Relaxed structures: I41/amd Mo2N(001) on Fm-3m LuS(100)

4 cells of Mo2N(001) on 5 of LuS(100), with [010] along [01-3]; the film is strained by −0.8% and −0.8% in the plane and +0.9% along its normal. The learned potential PET-MAD placed the film on the substrate, for up to three pairs of terminations. DFT then relaxed up to 6 Å on each side of the interface, with the rest of the substrate held and the rest of the film rigid, and the same atoms of each slab alone.

The interface (25 Lu, 48 Mo, 24 N and 25 S atoms), relaxed in r2SCAN+rVV10:
122
Lattice="3.7756 7.5511 0 -7.5511 3.7756 0 0 0 38.4" pbc="T T F"
S -1.885 1.886 7.359
S -5.661 5.662 7.359
S -1.885 5.662 7.359
S 1.89 5.662 7.359
S -1.885 9.438 7.359
Lu -3.773 3.772 7.679
Lu 0.002 3.772 7.679
Lu -3.773 7.548 7.679
Lu 0.002 7.548 7.679
Lu -3.773 11.324 7.679
S 0 0.001 10.243
Lu -1.887 1.887 10.182
S -3.776 3.776 10.243
S 0 3.776 10.243
Lu -5.663 5.663 10.182
Lu -1.887 5.663 10.182
Lu 1.888 5.663 10.182
S -3.776 7.552 10.243
S 0 7.552 10.243
Lu -1.887 9.439 10.182
Lu 0 0 12.878
S -1.888 1.888 12.878
Lu -3.776 3.776 12.878
Lu 0 3.776 12.878
S -5.663 5.663 12.878
S -1.888 5.663 12.878
S 1.888 5.663 12.878
Lu -3.776 7.551 12.878
Lu 0 7.551 12.878
S -1.888 9.439 12.878
S -3.778 3.776 15.54
S -0.01 0.024 15.599
Lu -1.925 1.869 15.592
S 0.007 3.752 15.598
Lu -1.866 5.64 15.568
Lu -5.63 5.682 15.594
Lu 1.886 5.664 15.564
S -0.022 7.548 15.56
S -3.757 7.554 15.564
Lu -1.913 9.461 15.564
Lu -3.772 3.772 18.221
S -1.852 5.558 18.205
S 1.882 5.665 18.206
S -1.923 9.546 18.191
S -2.015 1.846 18.251
S -5.536 5.704 18.257
Lu -0.118 7.479 18.256
Lu -3.667 7.632 18.265
Lu -0.051 0.139 18.404
Lu 0.047 3.635 18.404
N 0.796 3.793 20.597
N 2.935 7.541 20.598
Mo 1.867 5.666 20.808
Mo -1.12 4.822 20.91
N -2.966 5.695 20.858
Mo -4.825 6.571 20.896
Mo 0.999 8.536 20.894
N -0.865 9.414 20.868
Mo -2.716 10.279 20.922
Mo -0.023 1.889 20.993
Mo -1.912 7.555 21.014
Mo -3.803 3.776 21.113
Mo -1.873 2.832 22.716
Mo 0.966 3.817 22.734
Mo -5.728 4.725 22.719
Mo 0.019 6.602 22.671
Mo 2.766 7.513 22.737
Mo -3.84 8.499 22.677
Mo -2.838 5.677 22.934
Mo -0.978 9.425 22.947
N -0.911 4.705 22.957
N -4.728 6.616 22.975
N 0.905 8.489 22.972
N -2.912 10.402 22.963
Mo -0.024 1.889 24.785
N -1.906 2.834 24.845
Mo -3.799 3.776 24.804
N -5.697 4.723 24.846
Mo 1.864 5.666 24.79
N -0.016 6.609 24.823
Mo -1.909 7.553 24.812
N -3.812 8.497 24.825
Mo -0.951 4.717 25.047
Mo -2.853 10.376 25.05
Mo -4.738 6.606 25.057
Mo 0.933 8.488 25.055
Mo 0.942 3.767 26.689
Mo -2.833 5.655 26.689
Mo 2.83 7.543 26.689
Mo -0.946 9.431 26.689
N -0.026 1.89 26.883
Mo -1.91 2.829 26.942
N -3.801 3.778 26.883
Mo -5.686 4.717 26.942
N 1.862 5.666 26.883
Mo -0.023 6.605 26.942
N -1.913 7.554 26.883
Mo -3.798 8.492 26.942
N 0.927 3.768 28.772
N -2.849 5.656 28.772
N 2.814 7.544 28.772
N -0.961 9.431 28.772
Mo -0.974 4.72 28.902
Mo -4.75 6.608 28.902
Mo 0.913 8.496 28.902
Mo -2.862 10.384 28.902
Mo -0.028 1.888 29.018
Mo -3.804 3.776 29.018
Mo 1.859 5.663 29.018
Mo -1.916 7.551 29.018
Mo -1.837 2.792 30.747
Mo -5.613 4.679 30.747
Mo 0.051 6.567 30.747
Mo -3.725 8.455 30.747
Mo 0.867 3.803 30.777
Mo -2.908 5.691 30.777
Mo 2.755 7.578 30.777
Mo -1.021 9.466 30.777
N -1.031 4.744 31.091
N -4.807 6.631 31.091
N 0.857 8.519 31.091
N -2.919 10.407 31.091

The strained slab of I41/amd Mo2N(001) alone (48 Mo and 24 N atoms), relaxed in r2SCAN+rVV10:
72
Lattice="3.7756 7.5511 0 -7.5511 3.7756 0 0 0 24" pbc="T T F"
N 0.911 3.786 6.771
N -2.865 5.673 6.772
N 2.799 7.561 6.772
N -0.977 9.449 6.771
Mo -0.976 4.73 7.076
Mo -4.752 6.618 7.076
Mo 0.911 8.506 7.076
Mo -2.864 10.393 7.076
Mo -0.033 1.898 7.154
Mo -3.808 3.786 7.155
Mo 1.855 5.673 7.155
Mo -1.92 7.561 7.154
Mo -1.913 2.838 8.82
Mo -5.69 4.726 8.82
Mo -0.027 6.614 8.82
Mo -3.801 8.501 8.82
Mo 0.91 3.784 8.943
Mo -2.865 5.673 8.944
Mo 2.799 7.561 8.944
Mo -0.977 9.447 8.943
N -0.977 4.729 9.092
N -4.752 6.617 9.092
N 0.912 8.505 9.092
N -2.864 10.392 9.092
Mo -0.03 1.897 10.94
Mo -3.806 3.785 10.941
Mo 1.858 5.672 10.941
Mo -1.917 7.56 10.94
N -1.92 2.841 10.972
N -5.696 4.729 10.971
N -0.032 6.617 10.971
N -3.808 8.505 10.972
Mo -0.983 4.732 11.199
Mo -4.759 6.62 11.199
Mo 0.905 8.508 11.199
Mo -2.871 10.395 11.199
Mo 0.924 3.78 12.826
Mo -2.852 5.668 12.826
Mo 2.812 7.556 12.826
Mo -0.964 9.444 12.826
N -0.044 1.903 13.019
N -3.819 3.791 13.019
N 1.844 5.679 13.019
N -1.931 7.567 13.019
Mo -1.928 2.842 13.079
Mo -5.704 4.73 13.079
Mo -0.041 6.618 13.079
Mo -3.816 8.505 13.079
N 0.909 3.781 14.909
N -2.867 5.669 14.909
N 2.796 7.557 14.909
N -0.979 9.444 14.909
Mo -0.993 4.733 15.039
Mo -4.768 6.621 15.039
Mo 0.895 8.509 15.039
Mo -2.88 10.397 15.039
Mo -0.047 1.901 15.154
Mo -3.822 3.788 15.154
Mo 1.841 5.676 15.154
Mo -1.934 7.564 15.154
Mo -1.855 2.805 16.884
Mo 0.849 3.816 16.914
Mo -5.631 4.692 16.884
Mo -2.927 5.704 16.914
Mo 0.033 6.58 16.884
Mo 2.737 7.591 16.914
Mo -3.743 8.468 16.884
Mo -1.039 9.479 16.914
N -1.049 4.757 17.228
N -4.825 6.644 17.228
N 0.839 8.532 17.228
N -2.937 10.42 17.228
